Relaxed structures: SrAl2Te4

Biaxial strain was applied to SrAl2Te4 in the (110) plane. Positive strain is tensile. Indices refer to the conventional cell of the ordered crystal (P4/nbm). The atoms and the rest of the lattice relaxed, so that the only stress is the imposed one.

SrAl2Te4 (P4/nbm), relaxed in LDA (GPAW):
{"group": "P4/nbm", "origin": 2, "cell": {"a": 8.073, "c": 6.601}, "sites": [["Al", "2c", 0.25, 0.75, 0], ["Al", "2d", 0.25, 0.75, 0.5], ["Sr", "2a", 0.25, 0.25, 0], ["Te", "8m", 0.0721, 0.5721, 0.25]]}

SrAl2Te4 (P4/nbm), -1% biaxial strain in the (110) plane, relaxed in r2SCAN (our DFT code):
{"group": "Cmme", "cell": {"a": 11.735, "b": 11.925, "c": 6.671}, "sites": [["Al", "4g", 0, 0.25, 0.0009], ["Al", "4g", 0, 0.25, 0.5001], ["Sr", "4a", 0.25, 0, 0], ["Te", "8m", 0, 0.079, 0.2496], ["Te", "8n", 0.1728, 0.25, 0.7513]]}

SrAl2Te4 (P4/nbm), -1% biaxial strain in the (110) plane, relaxed in PBEsol (our DFT code):
{"group": "Cmme", "cell": {"a": 11.463, "b": 11.657, "c": 6.594}, "sites": [["Al", "4g", 0, 0.25, 0.0013], ["Al", "4g", 0, 0.25, 0.5001], ["Sr", "4a", 0.25, 0, 0], ["Te", "8m", 0, 0.0735, 0.2508], ["Te", "8n", 0.1783, 0.25, 0.7506]]}

SrAl2Te4 (P4/nbm), -1% biaxial strain in the (110) plane, relaxed in LDA (GPAW):
{"group": "Cmme", "cell": {"a": 11.303, "b": 11.492, "c": 6.535}, "sites": [["Al", "4g", 0, 0.25, 0.0014], ["Al", "4g", 0, 0.25, 0.5001], ["Sr", "4a", 0.25, 0, 0], ["Te", "8m", 0, 0.0721, 0.2514], ["Te", "8n", 0.1797, 0.25, 0.7502]]}

SrAl2Te4 (P4/nbm), -2% biaxial strain in the (110) plane, relaxed in r2SCAN (our DFT code):
{"group": "Cmme", "cell": {"a": 11.617, "b": 12.002, "c": 6.604}, "sites": [["Al", "4g", 0, 0.25, 0.0019], ["Al", "4g", 0, 0.25, 0.5001], ["Sr", "4a", 0.25, 0, 0], ["Te", "8m", 0, 0.0791, 0.2507], ["Te", "8n", 0.1745, 0.25, 0.7513]]}

SrAl2Te4 (P4/nbm), -2% biaxial strain in the (110) plane, relaxed in PBEsol (our DFT code):
{"group": "Cmme", "cell": {"a": 11.348, "b": 11.736, "c": 6.527}, "sites": [["Al", "4g", 0, 0.25, 0.0027], ["Al", "4g", 0, 0.25, 0.5001], ["Sr", "4a", 0.25, 0, 0], ["Te", "8m", 0, 0.0736, 0.2522], ["Te", "8n", 0.1801, 0.25, 0.7508]]}

SrAl2Te4 (P4/nbm), -2% biaxial strain in the (110) plane, relaxed in LDA (GPAW):
{"group": "Cmme", "cell": {"a": 11.188, "b": 11.574, "c": 6.469}, "sites": [["Al", "4g", 0, 0.25, 0.003], ["Al", "4g", 0, 0.25, 0.5001], ["Sr", "4a", 0.25, 0, 0], ["Te", "8m", 0, 0.0722, 0.2529], ["Te", "8n", 0.1814, 0.25, 0.7505]]}

SrAl2Te4 (P4/nbm), -3% biaxial strain in the (110) plane, relaxed in r2SCAN (our DFT code):
{"group": "Cmme", "cell": {"a": 11.498, "b": 12.086, "c": 6.536}, "sites": [["Al", "4g", 0, 0.25, 0.0031], ["Al", "4g", 0, 0.25, 0.5], ["Sr", "4a", 0.25, 0, 0], ["Te", "8m", 0, 0.0792, 0.2518], ["Te", "8n", 0.1762, 0.25, 0.7514]]}

SrAl2Te4 (P4/nbm), -3% biaxial strain in the (110) plane, relaxed in PBEsol (our DFT code):
{"group": "Cmme", "cell": {"a": 11.232, "b": 11.825, "c": 6.461}, "sites": [["Al", "4g", 0, 0.25, 0.0041], ["Al", "4g", 0, 0.25, 0.5], ["Sr", "4a", 0.25, 0, 0], ["Te", "8m", 0, 0.0737, 0.2536], ["Te", "8n", 0.1818, 0.25, 0.751]]}

SrAl2Te4 (P4/nbm), -3% biaxial strain in the (110) plane, relaxed in LDA (GPAW):
{"group": "Cmme", "cell": {"a": 11.074, "b": 11.663, "c": 6.403}, "sites": [["Al", "4g", 0, 0.25, 0.0046], ["Al", "4g", 0, 0.25, 0.5], ["Sr", "4a", 0.25, 0, 0], ["Te", "8m", 0, 0.0723, 0.2543], ["Te", "8n", 0.183, 0.25, 0.7508]]}

SrAl2Te4 (P4/nbm), -3% biaxial strain in the (110) plane, other dimensions held, relaxed in r2SCAN (our DFT code):
{"group": "Cmme", "cell": {"a": 11.498, "b": 11.854, "c": 6.536}, "sites": [["Al", "4g", 0, 0.25, 0.0022], ["Al", "4g", 0, 0.25, 0.5001], ["Sr", "4a", 0.25, 0, 0], ["Te", "8m", 0, 0.0768, 0.2518], ["Te", "8n", 0.1764, 0.25, 0.7505]]}

SrAl2Te4 (P4/nbm), -3% biaxial strain in the (110) plane, other dimensions held, relaxed in PBEsol (our DFT code):
{"group": "Cmme", "cell": {"a": 11.232, "b": 11.579, "c": 6.461}, "sites": [["Al", "4g", 0, 0.25, 0.0028], ["Al", "4g", 0, 0.25, 0.5], ["Sr", "4a", 0.25, 0, 0], ["Te", "8m", 0, 0.0711, 0.2534], ["Te", "8n", 0.1821, 0.25, 0.7497]]}

SrAl2Te4 (P4/nbm), -3% biaxial strain in the (110) plane, other dimensions held, relaxed in LDA (GPAW):
{"group": "Cmme", "cell": {"a": 11.074, "b": 11.417, "c": 6.403}, "sites": [["Al", "4g", 0, 0.25, 0.003], ["Al", "4g", 0, 0.25, 0.5], ["Sr", "4a", 0.25, 0, 0], ["Te", "8m", 0, 0.0697, 0.2541], ["Te", "8n", 0.1833, 0.25, 0.7493]]}
